Relaxed structures: I4/mmm K2MgH4(001) on Fd-3m ZnGa2O4(100)

2 cells of K2MgH4(001) on 1 of ZnGa2O4(100), with [110] along [011]; the film is strained by +4.4% and +4.4% in the plane and −1.8% along its normal. The learned potential PET-MAD placed the film on the substrate, for up to three pairs of terminations. DFT then relaxed up to 6 Å on each side of the interface, with the rest of the substrate held and the rest of the film rigid, and the same atoms of each slab alone.

The interface (18 Ga, 24 H, 12 K, 6 Mg, 36 O and 9 Zn atoms), relaxed in r2SCAN+rVV10:
105
Lattice="5.8848 0 0 0 5.8848 0 0 0 51.84" pbc="T T F"
O 1.43 2.676 6.817
O 4.224 3.878 6.836
Ga 5.842 3.439 7.179
Zn 2.922 2.997 7.872
O 0.058 4.543 8.925
O 5.827 1.24 8.974
O 2.95 1.308 9.098
Ga 4.431 5.833 9.123
Ga 1.42 0.058 9.177
O 2.896 4.616 9.18
Zn 0.006 2.873 10.103
O 1.605 0.027 11.11
Ga 2.963 1.48 11.135
O 4.273 5.873 11.082
O 1.61 2.937 11.232
O 4.279 2.945 11.229
Ga 2.927 4.418 11.153
Zn 5.872 0.001 12.218
O 2.942 1.605 13.13
O 2.942 4.279 13.13
Ga 1.471 2.942 13.225
Ga 4.414 2.942 13.225
O 0 1.605 13.32
O 0 4.279 13.32
Zn 2.942 0 14.265
O 1.337 2.942 15.211
O 4.548 2.942 15.211
Ga 0 1.471 15.306
Ga 0 4.414 15.306
O 1.337 0 15.401
O 4.548 0 15.401
Zn 2.942 2.942 16.346
O 0 1.337 17.291
O 0 4.548 17.291
Ga 1.471 0 17.386
Ga 4.414 0 17.386
O 2.942 1.337 17.481
O 2.942 4.548 17.481
Zn 0 2.942 18.426
O 1.605 0 19.372
O 4.279 0 19.372
Ga 2.942 1.471 19.467
Ga 2.942 4.414 19.467
O 1.605 2.942 19.562
O 4.279 2.942 19.562
Zn 0.002 5.869 20.485
O 2.944 1.61 21.459
Ga 4.401 2.938 21.545
O 2.947 4.281 21.46
O 0.011 1.621 21.564
Ga 1.482 2.959 21.557
O 5.874 4.263 21.613
Zn 3.038 0.002 22.623
Ga 0.012 1.422 23.476
O 1.267 2.935 23.569
O 4.561 2.903 23.572
Ga 5.826 4.432 23.57
O 4.662 0.025 23.697
O 1.35 5.863 23.657
Zn 2.952 2.809 24.858
Ga 1.879 5.655 25.544
O 3.103 4.398 25.864
H 0.425 5.051 25.934
O 2.421 1.403 26.028
K 4.507 0.156 27.425
K 1.888 3.085 27.867
H 4.944 2.96 27.998
Mg 4.87 3.046 29.814
H 3.294 4.616 29.823
H 0.514 1.529 29.944
H 3.288 1.525 29.876
H 0.506 4.604 29.886
Mg 1.889 0.127 30.148
K 4.838 0.111 31.734
K 1.919 3.067 31.77
H 4.825 3.079 31.772
H 1.929 0.096 32.02
H 4.852 0.121 34.538
H 1.91 3.064 34.538
K 1.908 0.116 34.607
K 4.851 3.059 34.607
Mg 4.852 0.114 36.502
H 0.441 1.585 36.5
H 3.378 1.584 36.503
Mg 1.909 3.057 36.502
H 0.435 4.527 36.503
H 3.384 4.528 36.5
K 1.908 0.116 38.395
K 4.851 3.058 38.395
H 4.852 0.121 38.466
H 1.909 3.063 38.466
H 1.907 0.117 41.118
H 4.849 3.059 41.118
K 4.845 0.112 41.207
K 1.902 3.055 41.207
Mg 1.912 0.116 43.086
H 0.44 1.593 43.068
H 3.379 1.585 43.071
Mg 4.854 3.058 43.086
H 0.437 4.527 43.071
H 3.383 4.535 43.068
H 1.901 0.112 45.035
K 4.849 0.112 44.964
K 1.907 3.055 44.964
H 4.843 3.054 45.035

The strained slab of I4/mmm K2MgH4(001) alone (24 H, 12 K and 6 Mg atoms), relaxed in r2SCAN+rVV10:
42
Lattice="5.8848 0 0 0 5.8848 0 0 0 30.24" pbc="T T F"
H 1.922 0.113 6.59
H 4.864 3.055 6.59
K 4.867 0.115 6.668
K 1.925 3.057 6.668
Mg 1.927 0.115 8.544
Mg 4.869 3.058 8.544
H 0.453 1.589 8.556
H 3.396 1.587 8.559
H 0.454 4.529 8.559
H 3.395 4.532 8.556
K 4.866 0.117 10.415
K 1.924 3.06 10.415
H 1.926 0.12 10.504
H 4.869 3.062 10.504
K 1.925 0.117 13.222
H 4.869 0.122 13.153
H 1.926 3.065 13.153
K 4.867 3.059 13.222
Mg 4.869 0.115 15.116
H 0.458 1.586 15.115
H 3.394 1.585 15.118
Mg 1.926 3.057 15.116
H 0.452 4.527 15.118
H 3.401 4.529 15.115
K 1.925 0.117 17.01
K 4.867 3.059 17.01
H 4.869 0.122 17.08
H 1.926 3.064 17.08
H 1.923 0.117 19.732
H 4.866 3.06 19.732
K 4.861 0.113 19.821
K 1.919 3.055 19.821
Mg 1.929 0.116 21.701
H 0.457 1.594 21.682
H 3.396 1.585 21.685
Mg 4.871 3.059 21.701
H 0.453 4.528 21.685
H 3.399 4.536 21.682
H 1.917 0.112 23.65
K 4.866 0.113 23.578
K 1.924 3.055 23.578
H 4.86 3.055 23.65

The interface (18 Ga, 24 H, 12 K, 6 Mg, 36 O and 9 Zn atoms), relaxed in r2SCAN+rVV10:
105
Lattice="5.8848 0 0 0 5.8848 0 0 0 51.2" pbc="T T F"
O 1.332 3.342 6.591
O 4.409 5.254 6.98
Ga 5.814 4.226 7.063
Zn 2.412 2.984 8.059
Ga 4.343 5.882 8.78
O 5.83 1.241 8.909
O 2.846 1.336 8.997
O 0.041 4.487 8.995
O 2.821 4.586 9.135
Ga 1.335 0.024 9.225
Zn 5.871 2.815 10.062
O 4.246 0.009 10.941
O 1.597 0.03 11.103
Ga 2.969 1.47 11.092
Ga 2.954 4.426 11.093
O 1.618 2.926 11.177
O 4.271 2.94 11.177
Zn 5.804 0 12.137
O 2.942 1.605 13.072
O 2.942 4.279 13.072
Ga 1.471 2.942 13.167
Ga 4.414 2.942 13.167
O 0 1.605 13.262
O 0 4.279 13.262
Zn 2.942 0 14.207
Ga 0 1.471 15.248
O 1.337 2.942 15.153
O 4.548 2.942 15.153
Ga 0 4.414 15.248
O 1.337 0 15.343
O 4.548 0 15.343
Zn 2.942 2.942 16.288
O 0 1.337 17.233
O 0 4.548 17.233
Ga 1.471 0 17.328
Ga 4.414 0 17.328
O 2.942 1.337 17.423
O 2.942 4.548 17.423
Zn 0 2.942 18.369
O 1.605 0 19.314
O 4.279 0 19.314
Ga 2.942 1.471 19.409
Ga 2.942 4.414 19.409
O 1.605 2.942 19.504
O 4.279 2.942 19.504
Zn 5.883 5.815 20.438
O 2.95 1.61 21.401
O 2.945 4.274 21.398
O 5.881 1.602 21.467
Ga 1.465 2.961 21.483
Ga 4.42 2.959 21.478
O 5.88 4.256 21.628
Zn 2.997 5.856 22.552
Ga 0.011 1.334 23.343
O 1.306 2.835 23.448
O 4.565 2.852 23.505
O 4.612 5.883 23.637
O 1.369 0.006 23.684
Ga 5.858 4.381 23.749
Zn 2.961 2.299 24.375
O 0.3 4.457 25.598
Ga 1.51 5.763 25.81
O 2.541 1.327 25.878
H 1.593 5.571 27.507
K 4.4 5.8 27.483
K 1.337 2.889 27.629
H 4.353 2.913 27.687
H 0.007 1.314 29.514
Mg 4.337 2.858 29.539
H 2.861 1.328 29.56
H 2.859 4.35 29.621
H -0.001 4.367 29.582
Mg 1.445 5.779 29.699
K 4.382 5.795 31.442
K 1.416 2.837 31.455
H 4.383 2.822 31.493
H 1.421 5.812 31.62
H 1.431 2.85 34.204
H 4.373 5.793 34.204
K 4.372 2.845 34.273
K 1.429 5.787 34.273
H 2.899 1.371 36.169
H 5.847 1.372 36.166
Mg 1.431 2.843 36.167
H 2.905 4.314 36.166
H 5.841 4.313 36.169
Mg 4.373 5.785 36.167
H 1.431 2.849 38.132
K 4.372 2.845 38.061
K 1.429 5.787 38.061
H 4.373 5.792 38.132
H 4.37 2.845 40.783
H 1.428 5.788 40.783
K 1.423 2.841 40.873
K 4.366 5.783 40.873
H 2.9 1.371 42.736
H 5.846 1.379 42.733
H 2.904 4.321 42.733
H 5.842 4.313 42.736
Mg 4.376 2.844 42.752
Mg 1.433 5.787 42.752
K 1.428 2.841 44.629
K 4.37 5.783 44.629
H 4.364 2.84 44.701
H 1.422 5.783 44.701
